Relaxed surfaces of ScMoO3 (Pnma)

Miller indices refer to the conventional cell with roughly a = 5.6 Å, b = 7.8 Å, c = 5.2 Å. A slab's termination, or an adsorbate's site, needn't be the most stable one. Unless it was free, the lattice is the bulk crystal's, which may come from another functional.

A (010) slab (8 Mo, 24 O and 8 Sc atoms), relaxed in r2SCAN with the first 14 atoms held:
40
Lattice="5.2447 0 0 0 5.5951 0 0 0 28.6736" pbc="T T F"
Mo 0 0 11.768
Mo 2.622 2.798 11.768
O 0.891 1.792 12.305
O 1.731 4.589 12.305
Sc 2.55 0.346 13.659
O 3.438 2.3 13.659
Sc 0.073 3.144 13.659
O 4.429 5.098 13.659
O 0.891 1.792 15.014
O 1.731 4.589 15.014
Mo 0 0 15.55
Mo 2.622 2.798 15.55
O 3.513 1.006 16.087
O 4.354 3.803 16.087
O 0.986 1.83 7.606
O 1.792 4.659 7.691
Mo 0.097 0.083 8.055
Mo 2.458 2.879 8.05
O 3.666 1.291 8.522
O 4.21 4.003 8.646
Sc 2.736 5.337 9.67
Sc 5.085 2.514 9.825
O 0.798 0.553 9.891
O 1.799 3.346 9.908
O 3.513 1.003 11.194
O 4.412 3.749 11.34
Sc 0.018 2.414 17.319
Sc 2.623 5.19 17.31
O 0.753 0.424 17.49
O 1.838 3.257 17.467
O 4.377 3.484 18.833
O 3.335 0.67 18.923
Mo 5.195 5.377 19.401
Mo 2.516 2.589 19.456
O 0.882 1.419 20.224
O 1.502 4.229 20.176
Sc 4.882 2.969 20.832
Sc 2.643 0.227 20.89
O 4.365 4.89 21.245
O 3.219 2.066 21.398

A (121) slab (16 Mo, 48 O and 16 Sc atoms), relaxed in r2SCAN with the first 32 atoms held:
80
Lattice="7.6689 0 0 -0.4953 10.7603 0 0 0 25.3008" pbc="T T F"
O 3.887 0.601 10.618
Sc 5.921 0.112 11.102
Sc 1.986 0.036 11.176
Mo 0.248 2.596 11.305
Mo 4.082 2.596 11.305
O 5.751 7.19 11.328
Mo 0 7.976 11.305
Mo 3.834 7.976 11.305
O 1.918 8.762 11.282
Sc 6.178 5.155 11.434
Sc 2.244 5.08 11.509
O 4.277 4.591 11.993
O 2.164 2.564 12.091
O 0.698 6.265 12.242
O 7.466 0.831 12.296
O 4.755 9.487 12.471
O 6.996 3.744 12.83
O 4.78 1.639 13.005
O 3.384 6.965 13.058
O 1.918 10.667 13.209
O -0.195 8.64 13.308
Sc 1.838 8.151 13.792
Sc 5.573 8.075 13.866
O 2.164 4.468 14.018
Mo 0.248 5.255 13.995
Mo 4.082 5.255 13.995
O 6 6.041 13.972
Mo 0 10.635 13.995
Mo 3.834 10.635 13.995
Sc 2.591 2.434 14.124
Sc 6.326 2.358 14.199
O 0.69 1.869 14.683
O 6.483 9.096 7.637
O 3.772 1.942 7.832
O 1.938 4.796 7.754
O 3.799 7.195 7.835
O 7.49 3.245 7.91
Sc 1.955 2.756 8.408
O 1.729 9.917 8.518
Sc 5.716 2.672 8.565
Mo 0.108 5.178 8.588
Mo 3.633 5.334 8.635
Mo -0.275 10.502 8.58
Mo 4.088 0.074 8.663
Sc 5.633 7.731 8.718
O 6.051 0.708 8.909
Sc 2.203 7.997 8.923
O 5.724 5.43 9.17
O 0.293 7.229 9.282
O 4.309 9.086 9.633
O 1.161 1.422 9.778
O 3.106 3.682 9.844
O 2.977 6.428 10.213
O 0.448 4.489 10.432
O 7.184 9.816 10.452
O 5.986 2.823 10.562
O 5.765 10.408 14.738
O 4.567 3.415 14.848
O 3.634 8.742 14.869
O 1.105 6.802 15.088
O 3.417 1.048 15.522
O 0.976 9.549 15.457
O 7.442 4.145 15.668
O 3.789 6.002 16.018
O 6.027 7.8 16.13
O 6.196 1.762 16.392
Sc 1.879 5.234 16.377
Mo 0.49 2.396 16.638
Sc 6.118 5.499 16.583
Mo 4.357 2.728 16.721
Mo 0.449 7.896 16.666
Mo 3.974 8.053 16.713
Sc 6.035 10.559 16.735
O 2.354 3.314 16.783
Sc 2.127 10.475 16.893
O 4.261 9.986 17.391
O 0.805 0.528 17.469
O 0.283 6.036 17.466
O 2.144 8.434 17.547
O 5.268 4.135 17.664

A (100) slab (8 Mo, 24 O and 8 Sc atoms), relaxed in r2SCAN with the first 16 atoms held:
40
Lattice="5.2447 0 0 0 7.5641 0 0 0 25.3043" pbc="T T F"
O 3.438 5.673 10.756
Sc 5.172 1.891 10.907
Mo 2.622 0 11.253
Mo 2.622 3.782 11.253
Sc 0.073 5.673 11.599
O 1.806 1.891 11.751
O 4.354 0.536 12.259
O 4.354 3.246 12.259
O 1.731 4.318 13.045
O 1.731 7.028 13.045
O 4.429 5.673 13.554
Sc 2.695 1.891 13.705
Mo 0 0 14.051
Mo 0 3.782 14.051
Sc 2.55 5.673 14.397
O 0.816 1.891 14.548
O 2.04 7.461 7.582
O 2.083 4.128 7.766
O 4.804 5.704 7.961
Sc 2.78 1.932 8.33
Mo 0.271 0.014 8.444
Mo 0.271 3.859 8.497
Sc 2.918 5.858 8.557
O 0.944 1.922 9.036
O 3.717 0.495 9.521
O 3.793 3.117 9.624
O 0.836 7.107 10.286
O 0.814 4.217 10.354
O 3.436 0.435 14.95
O 3.458 3.325 15.018
O 1.171 6.899 15.68
O 1.095 4.277 15.783
O 3.567 5.704 16.269
Sc 0.296 2.076 16.748
Mo 2.893 0.077 16.807
Mo 2.893 3.796 16.861
Sc 0.158 5.714 16.975
O 2.182 1.922 17.343
O 4.706 0.346 17.539
O 4.662 3.679 17.723

A (021) slab (16 Mo, 48 O and 16 Sc atoms, net moment 4 μB), relaxed in r2SCAN with the first 32 atoms held:
80
Lattice="5.5951 0 0 0 12.9323 0 0 0 26.7922" pbc="T T F"
Mo 2.798 0.085 11.095
Mo 2.798 6.551 11.095
Sc 3.144 9.725 11.138
O 1.006 5.515 11.181
O 0.497 2.656 11.573
O 3.803 4.833 11.673
O 1.006 12.608 12.051
O 3.295 1.853 12.152
O 3.803 11.927 12.543
Mo 0 4.424 12.629
Sc 0.346 7.716 12.587
Mo 0 10.89 12.629
Sc 5.249 1.132 12.672
O 1.792 9.854 12.715
O 2.3 6.996 13.106
O 4.589 9.172 13.207
O 1.792 4.015 13.585
O 5.098 6.192 13.686
O 4.589 3.334 14.077
Sc 2.452 12.056 14.12
O 1.006 1.261 14.249
Mo 2.798 2.297 14.163
Sc 3.144 5.471 14.206
Mo 2.798 8.763 14.163
O 0.497 11.335 14.64
O 3.803 0.579 14.741
O 1.006 8.354 15.119
O 3.295 10.531 15.22
O 3.803 7.673 15.611
Mo 0 0.17 15.697
Sc 0.346 3.462 15.654
Mo 0 6.636 15.697
O 1.231 9.153 7.642
O 4.112 2.07 7.701
O 1.497 12.086 7.652
O 4.129 11.655 8.114
Sc 3.105 0.445 8.204
Mo 2.431 10.504 8.162
Mo 2.427 3.306 8.316
O 0.599 4.072 8.43
Sc 2.262 7.474 8.435
O 0.344 6.897 8.598
O 3.701 8.997 8.661
O 3.236 5.932 9.141
Mo 5.565 2.292 9.322
Sc 0.2 12.011 9.349
Mo 5.58 8.747 9.401
O 1.573 0.887 9.607
Sc 5.157 5.365 9.577
O 3.833 3.383 9.713
O 4.517 0.595 10.016
O 2.288 11.234 10.06
O 1.758 8.241 10.458
O 5.109 10.45 10.616
O 4.566 7.747 10.981
Sc 2.439 3.418 11.269
Sc 5.237 9.769 15.523
O 1.769 5.44 15.812
O 2.311 2.737 16.177
O 4.555 4.946 16.335
O 5.086 1.954 16.732
O 1.719 12.593 16.776
O 1.035 9.804 17.079
Sc 2.359 7.823 17.215
O 4.37 12.3 17.186
Sc 2.998 1.177 17.443
Mo 2.783 4.441 17.391
Mo 2.768 10.895 17.471
O 0.439 7.256 17.652
O 0.904 4.191 18.132
O 3.142 6.291 18.194
Sc 5.059 5.714 18.357
O 3.397 9.116 18.362
Mo 5.225 9.882 18.476
Mo 5.229 2.684 18.631
Sc 0.308 12.742 18.588
O 1.332 1.533 18.678
O 4.295 1.102 19.14
O 1.314 11.118 19.091
O 4.029 4.034 19.15
